Relaxed structures: Im-3m Fe(100) on Pnnm CuSe2(101)

5 cells of Fe(100) on 1 of CuSe2(101), with [012] along [010]; the film is strained by −2.1% and −2.9% in the plane and +2.8% along its normal. The learned potential PET-MAD placed the film on the substrate, for up to three pairs of terminations. DFT then relaxed up to 6 Å on each side of the interface, with the rest of the substrate held and the rest of the film rigid, and the same atoms of each slab alone.

The interface (Cu8Fe45Se16), relaxed in r2SCAN+rVV10:
69
Lattice="6.1953 0 0 0 6.2471 0 0 0 38.4" pbc="T T F"
Se 0.744 2.771 7.261
Se 2.354 5.896 7.265
Cu 0.123 0.475 8.034
Cu 2.972 3.603 8.038
Se 3.843 1.189 8.269
Se 5.45 4.31 8.265
Se 0.748 0.565 10.401
Se 2.347 3.689 10.403
Cu 3.143 1.328 10.805
Cu 6.147 4.447 10.799
Se 5.468 2.075 11.421
Se 3.826 5.199 11.421
Se 2.329 1.457 13.446
Se 0.745 4.548 13.664
Cu 6.157 2.136 13.849
Cu 3.053 5.339 13.777
Se 3.853 3.063 14.362
Se 5.363 6.13 14.504
Cu 6.02 1.082 16.36
Cu 3.137 3.125 16.544
Se 0.959 2.855 17.307
Se 3.946 1.152 17.669
Se 4.389 4.418 18.136
Se 1.008 5.912 18.227
Fe 1.589 1.649 19.477
Fe 0.266 3.871 19.488
Fe 5.212 0.261 19.561
Fe 3.995 2.609 19.62
Fe 2.766 5.213 19.674
Fe 3.385 0.852 21.135
Fe 5.875 2.092 21.095
Fe 2.121 3.348 21.113
Fe 4.619 4.58 21.096
Fe 0.893 5.866 21.061
Fe 5.248 0.214 22.561
Fe 1.52 1.473 22.568
Fe 3.999 2.726 22.567
Fe 0.272 3.984 22.562
Fe 2.747 5.225 22.565
Fe 3.38 0.852 24.049
Fe 5.857 2.101 24.046
Fe 2.136 3.351 24.05
Fe 4.613 4.6 24.049
Fe 0.898 5.849 24.051
Fe 5.235 0.228 25.521
Fe 1.518 1.477 25.521
Fe 3.996 2.727 25.521
Fe 0.279 3.976 25.521
Fe 2.757 5.226 25.521
Fe 3.376 0.853 26.989
Fe 5.854 2.102 26.989
Fe 2.137 3.352 26.989
Fe 4.615 4.601 26.989
Fe 0.898 5.85 26.989
Fe 5.235 0.228 28.456
Fe 1.518 1.477 28.456
Fe 3.996 2.727 28.456
Fe 0.279 3.976 28.456
Fe 2.757 5.226 28.456
Fe 3.376 0.853 29.924
Fe 5.854 2.102 29.924
Fe 2.137 3.352 29.924
Fe 4.615 4.601 29.924
Fe 0.898 5.85 29.924
Fe 5.235 0.228 31.391
Fe 1.518 1.477 31.391
Fe 3.996 2.727 31.391
Fe 0.279 3.976 31.391
Fe 2.757 5.226 31.391

The strained slab of Im-3m Fe(100) alone (Fe45), relaxed in r2SCAN+rVV10:
45
Lattice="6.1953 0 0 0 6.2471 0 0 0 25.6" pbc="T T F"
Fe 1.858 1.225 6.93
Fe 4.336 2.474 6.93
Fe 0.619 3.724 6.93
Fe 3.097 4.973 6.93
Fe 5.575 6.223 6.93
Fe 3.716 0.601 8.37
Fe 6.194 1.85 8.37
Fe 2.477 3.1 8.37
Fe 4.955 4.349 8.37
Fe 1.238 5.599 8.37
Fe 1.858 1.226 9.86
Fe 4.336 2.475 9.86
Fe 0.619 3.725 9.86
Fe 3.097 4.974 9.86
Fe 5.575 6.223 9.86
Fe 3.716 0.601 11.329
Fe 6.194 1.85 11.329
Fe 2.477 3.1 11.329
Fe 4.955 4.349 11.329
Fe 1.238 5.599 11.329
Fe 1.858 1.226 12.8
Fe 4.336 2.475 12.8
Fe 0.619 3.724 12.8
Fe 3.097 4.974 12.8
Fe 5.575 6.223 12.8
Fe 3.716 0.601 14.268
Fe 6.194 1.85 14.268
Fe 2.477 3.1 14.268
Fe 4.955 4.349 14.268
Fe 1.238 5.599 14.268
Fe 1.858 1.226 15.735
Fe 4.336 2.475 15.735
Fe 0.619 3.724 15.735
Fe 3.097 4.974 15.735
Fe 5.575 6.223 15.735
Fe 3.716 0.601 17.203
Fe 6.194 1.85 17.203
Fe 2.477 3.1 17.203
Fe 4.955 4.349 17.203
Fe 1.238 5.599 17.203
Fe 1.858 1.226 18.67
Fe 4.336 2.475 18.67
Fe 0.619 3.724 18.67
Fe 3.097 4.974 18.67
Fe 5.575 6.223 18.67
